Relaxed structures: I41/a CaMoO4(001) on P21/c Bi2O3(010)

3 cells of CaMoO4(001) on 2 of Bi2O3(010), with [110] along [001]; the film is strained by +3.5% and −4.3% in the plane and +0.9% along its normal. The learned potential PET-MAD placed the film on the substrate, for up to three pairs of terminations. DFT then relaxed up to 6 Å on each side of the interface, with the rest of the substrate held and the rest of the film rigid, and the same atoms of each slab alone.

The interface (40 Bi, 21 Ca, 21 Mo and 144 O atoms), relaxed in r2SCAN+rVV10:
226
Lattice="2.8711 6.8692 0 -8.8677 6.8692 0 0 0 53.76" pbc="T T F"
O -5.339 4.808 6.724
O 0.53 4.808 6.724
Bi -3.506 5.796 6.787
Bi 2.363 5.796 6.787
O -2.486 4.24 7.781
O -5.484 11.11 7.781
Bi -5.437 8.687 7.917
Bi 0.433 8.687 7.917
O -7.369 6.897 8.064
O -1.5 6.897 8.064
O -4.286 6.756 8.533
O 1.583 6.756 8.533
Bi -0.533 4.848 8.553
Bi -3.532 11.717 8.553
O -0.558 2.51 8.672
O -3.557 9.379 8.672
Bi -8.352 7.727 9.735
Bi -2.483 7.727 9.735
O -6.361 8.892 9.79
O -0.492 8.892 9.79
O -2.007 5.469 10.743
O -5.005 12.339 10.743
Bi -3.908 4.389 10.838
Bi -6.907 11.258 10.838
O -4.909 6.01 11.94
O 0.961 6.01 11.94
Bi -5.054 8.404 11.955
Bi 0.815 8.404 11.955
O 0.051 3.356 12.068
O -2.947 10.225 12.068
O -3.049 3.513 12.583
O -6.048 10.383 12.583
Bi -6.812 5.334 12.695
Bi -0.943 5.334 12.695
O -6.958 7.728 12.71
O -1.088 7.728 12.71
Bi 0.916 2.506 13.833
Bi -2.083 9.376 13.833
O -1.03 1.423 13.946
O -4.029 8.292 13.946
O -5.464 4.857 14.734
O 0.405 4.857 14.734
Bi -3.518 5.941 14.847
Bi 2.351 5.941 14.847
Bi -2.378 1.9 15.984
O -2.524 4.293 15.969
Bi -5.376 8.769 15.984
O -5.522 11.163 15.969
O -7.483 6.948 16.097
O -1.614 6.948 16.097
O -4.383 6.79 16.611
O 1.487 6.79 16.611
O -0.475 2.576 16.739
Bi -0.62 4.97 16.724
O -3.473 9.445 16.739
Bi -3.618 11.839 16.724
Bi -8.348 7.798 17.861
Bi -2.479 7.798 17.861
O -6.402 8.881 17.974
O -0.532 8.881 17.974
O -1.968 5.447 18.763
O -4.966 12.316 18.763
Bi -3.914 4.363 18.876
Bi -6.912 11.232 18.876
O -4.909 6.01 19.998
O 0.961 6.01 19.998
Bi -5.054 8.404 20.013
Bi 0.815 8.404 20.013
O 0.051 3.356 20.126
O -2.947 10.225 20.126
O -3.049 3.513 20.64
O -6.048 10.383 20.64
Bi -6.82 5.321 20.73
Bi -0.949 5.327 20.734
O -6.962 7.725 20.734
O -1.104 7.731 20.737
Bi 0.922 2.462 21.868
Bi -2.107 9.332 21.881
O -0.982 1.389 21.95
O -4.05 8.308 21.994
O -5.525 4.82 22.911
O 0.399 4.831 22.884
Bi -3.556 6.017 22.879
Bi 2.362 5.975 22.916
O -1.663 7.006 23.933
O -2.474 4.397 24.023
Bi -2.445 2.066 24.088
O -7.514 7.001 24.082
O -5.49 11.275 24.134
Bi -5.493 8.905 24.262
O -4.497 6.856 24.571
O 1.407 6.867 24.579
Bi -0.579 5.071 24.728
O -0.47 2.659 24.843
Bi -6.431 5.076 24.788
O -3.513 9.51 24.904
Bi 0.399 0.979 25.831
Bi -2.467 7.881 25.761
O -0.61 8.905 25.938
O -6.488 8.809 26.206
O -0.399 4.47 28.003
O -4.838 10.873 27.962
O -1.056 1.665 28.051
O -3.135 6.107 28.105
O -7.224 6.747 28.078
O -2.576 8.838 28.177
Ca -6.075 8.87 28.503
Mo -0.692 3.076 29.032
Ca -4.206 3.994 28.973
Ca 0.681 6.478 29.037
Mo -4.67 12.207 29.072
Mo -2.855 7.436 29.215
O 0.901 2.741 29.791
O -6.312 12.353 29.824
O -2.254 3.287 29.941
O -5.981 5.046 29.941
O -4.453 7.792 29.947
O -1.225 7.258 30.016
O -0.235 4.967 30.792
O -3.221 5.601 30.797
O -7.233 7.213 30.826
O 1.615 7.791 30.817
O -2.259 9.574 30.829
O -5.161 10.175 30.782
Mo -1.726 5.277 31.739
Ca -7.16 10.949 31.743
Mo 0.207 0.656 31.802
Ca -5.216 6.43 31.777
Ca -0.307 8.712 31.793
Mo -3.739 9.866 31.787
O 0.49 2.146 32.732
O -2.009 3.839 32.726
O -1.478 6.699 32.758
O -4.014 8.401 32.751
O -3.487 11.316 32.775
O -6.042 12.933 32.778
O 0.441 4.938 33.64
O -3.954 5.593 33.643
O -6.428 7.228 33.64
O 0.916 7.883 33.643
O -1.558 9.518 33.64
O -5.953 10.172 33.643
Ca -0.756 2.974 34.626
Mo -4.192 4.12 34.611
Mo 0.678 6.409 34.611
Ca -2.755 7.553 34.626
Mo -6.191 8.699 34.611
Ca -4.754 12.133 34.626
O -2.721 3.959 35.59
O 2.149 6.249 35.59
O -0.793 6.563 35.593
O -4.719 8.538 35.59
O -7.662 8.853 35.593
O -2.792 11.143 35.593
O -1.72 1.671 36.504
O 0.209 4.275 36.502
O -3.719 6.251 36.504
O -6.66 6.565 36.502
O -1.79 8.855 36.502
O -5.718 10.83 36.504
Ca 0.244 0.684 37.47
Mo 1.679 4.12 37.484
Ca -1.755 5.264 37.47
Mo -5.19 6.41 37.484
Mo -0.32 8.7 37.484
Ca -3.754 9.843 37.47
O -2.953 3.302 38.456
O -5.427 4.938 38.454
O 1.917 5.592 38.456
O -0.557 7.228 38.454
O -4.952 7.881 38.456
O -7.426 9.518 38.454
O -0.994 1.504 39.342
O -0.52 4.448 39.345
O -2.993 6.083 39.342
O -7.389 6.738 39.345
O -2.519 9.027 39.345
O -4.992 10.663 39.342
Mo -0.758 2.975 40.313
Ca -4.191 4.119 40.328
Ca 0.679 6.409 40.328
Mo -2.756 7.554 40.313
Ca -6.19 8.698 40.328
Mo -4.755 12.134 40.313
O 0.714 2.814 41.293
O -2.228 3.128 41.296
O -6.155 5.104 41.293
O -1.285 7.393 41.293
O -4.227 7.708 41.296
O -6.226 12.287 41.296
O -0.277 5.087 42.225
O -3.234 5.438 42.224
O -7.146 7.377 42.225
O 1.636 7.728 42.224
O -2.276 9.667 42.225
O -5.233 10.018 42.224
Mo 0.244 0.685 43.187
Ca 1.678 4.119 43.218
Mo -1.755 5.265 43.187
Ca -5.191 6.409 43.218
Ca -0.321 8.699 43.218
Mo -3.754 9.845 43.187
O 0.499 2.17 44.134
O -2.014 3.783 44.135
O -1.5 6.749 44.134
O -4.013 8.362 44.135
O -3.499 11.328 44.134
O -6.012 12.942 44.135
O 0.373 4.891 45.11
O -3.89 5.641 45.114
O -6.496 7.181 45.11
O 0.98 7.931 45.114
O -1.626 9.471 45.11
O -5.889 10.22 45.114
Ca -0.76 2.974 45.949
Ca -2.759 7.553 45.949
Ca -4.758 12.133 45.949
Mo -4.195 4.12 46.028
Mo 0.675 6.41 46.028
Mo -6.194 8.7 46.028
O -2.768 3.816 46.997
O -5.625 4.422 46.995
O 2.102 6.105 46.997
O -0.755 6.711 46.995
O -4.767 8.395 46.997
O -7.624 9.001 46.995

The strained slab of I41/a CaMoO4(001) alone (21 Ca, 21 Mo and 84 O atoms), relaxed in r2SCAN+rVV10:
126
Lattice="2.8711 6.8692 0 -8.8677 6.8692 0 0 0 33.6" pbc="T T F"
O -1.11 1.571 7.317
O -0.437 4.374 7.317
O -3.109 6.15 7.318
O -7.304 6.665 7.317
O -2.436 8.954 7.317
O -5.106 10.731 7.317
Mo -0.773 2.973 8.306
Ca -4.206 4.118 8.313
Ca 0.664 6.407 8.313
Mo -2.771 7.552 8.306
Ca -6.204 8.698 8.313
Mo -4.77 12.133 8.306
O 0.776 2.716 9.204
O -2.319 3.233 9.206
O -6.093 5.006 9.204
O -1.223 7.295 9.204
O -4.318 7.813 9.207
O -6.316 12.392 9.206
O -0.278 5.017 10.114
O -3.262 5.51 10.114
O -7.147 7.307 10.114
O 1.608 7.8 10.114
O -2.277 9.597 10.114
O -5.261 10.089 10.114
Mo 0.229 0.685 11.058
Ca 1.664 4.119 11.076
Mo -1.77 5.264 11.058
Ca -5.205 6.409 11.076
Ca -0.335 8.698 11.076
Mo -3.768 9.844 11.058
O 0.473 2.137 12.045
O -2.014 3.813 12.045
O -1.526 6.716 12.045
O -4.012 8.392 12.045
O -3.525 11.296 12.045
O -6.011 12.972 12.045
O 0.427 4.938 12.947
O -3.968 5.592 12.95
O -6.442 7.228 12.947
O 0.902 7.882 12.95
O -1.572 9.518 12.947
O -5.967 10.172 12.95
Ca -0.77 2.974 13.932
Mo -4.206 4.119 13.918
Mo 0.664 6.409 13.918
Ca -2.769 7.553 13.932
Mo -6.205 8.699 13.918
Ca -4.768 12.133 13.932
O -2.735 3.958 14.897
O 2.135 6.248 14.897
O -0.807 6.563 14.9
O -4.734 8.538 14.897
O -7.676 8.852 14.9
O -2.806 11.142 14.9
O -1.734 1.671 15.812
O 0.195 4.275 15.809
O -3.733 6.25 15.812
O -6.674 6.564 15.809
O -1.804 8.854 15.809
O -5.732 10.83 15.812
Ca 0.23 0.684 16.777
Mo 1.665 4.12 16.792
Ca -1.769 5.263 16.777
Mo -5.204 6.41 16.792
Mo -0.334 8.7 16.792
Ca -3.768 9.843 16.777
O -2.967 3.301 17.763
O -5.441 4.938 17.761
O 1.903 5.591 17.763
O -0.571 7.228 17.761
O -4.966 7.881 17.763
O -7.44 9.518 17.761
O -1.008 1.504 18.649
O -3.007 6.083 18.649
O -5.006 10.662 18.649
O -0.534 4.448 18.652
O -7.403 6.737 18.652
O -2.533 9.027 18.652
Mo -0.772 2.974 19.62
Ca -4.205 4.119 19.635
Ca 0.665 6.408 19.635
Mo -2.771 7.554 19.62
Ca -6.204 8.698 19.635
Mo -4.769 12.133 19.62
O 0.7 2.814 20.6
O -2.243 3.128 20.603
O -6.169 5.103 20.6
O -1.299 7.393 20.6
O -4.241 7.708 20.603
O -6.24 12.287 20.603
O -0.291 5.087 21.532
O -3.248 5.438 21.532
O -7.16 7.377 21.532
O 1.622 7.728 21.532
O -2.29 9.666 21.532
O -5.247 10.018 21.532
Mo 0.23 0.685 22.494
Ca 1.664 4.119 22.525
Mo -1.769 5.265 22.494
Ca -5.205 6.409 22.525
Ca -0.335 8.698 22.525
Mo -3.768 9.844 22.494
O 0.485 2.169 23.441
O -2.029 3.782 23.442
O -1.514 6.749 23.441
O -4.027 8.362 23.442
O -3.513 11.328 23.441
O -6.026 12.941 23.442
O 0.359 4.891 24.417
O -3.904 5.64 24.421
O -6.51 7.181 24.417
O 0.966 7.93 24.421
O -1.64 9.47 24.417
O -5.903 10.22 24.421
Ca -0.774 2.973 25.257
Mo -4.209 4.12 25.335
Mo 0.661 6.409 25.335
Ca -2.773 7.553 25.257
Mo -6.208 8.699 25.335
Ca -4.772 12.132 25.257
O -2.782 3.815 26.304
O -5.639 4.421 26.302
O 2.088 6.105 26.304
O -0.77 6.711 26.302
O -4.781 8.395 26.304
O -7.638 9.001 26.302
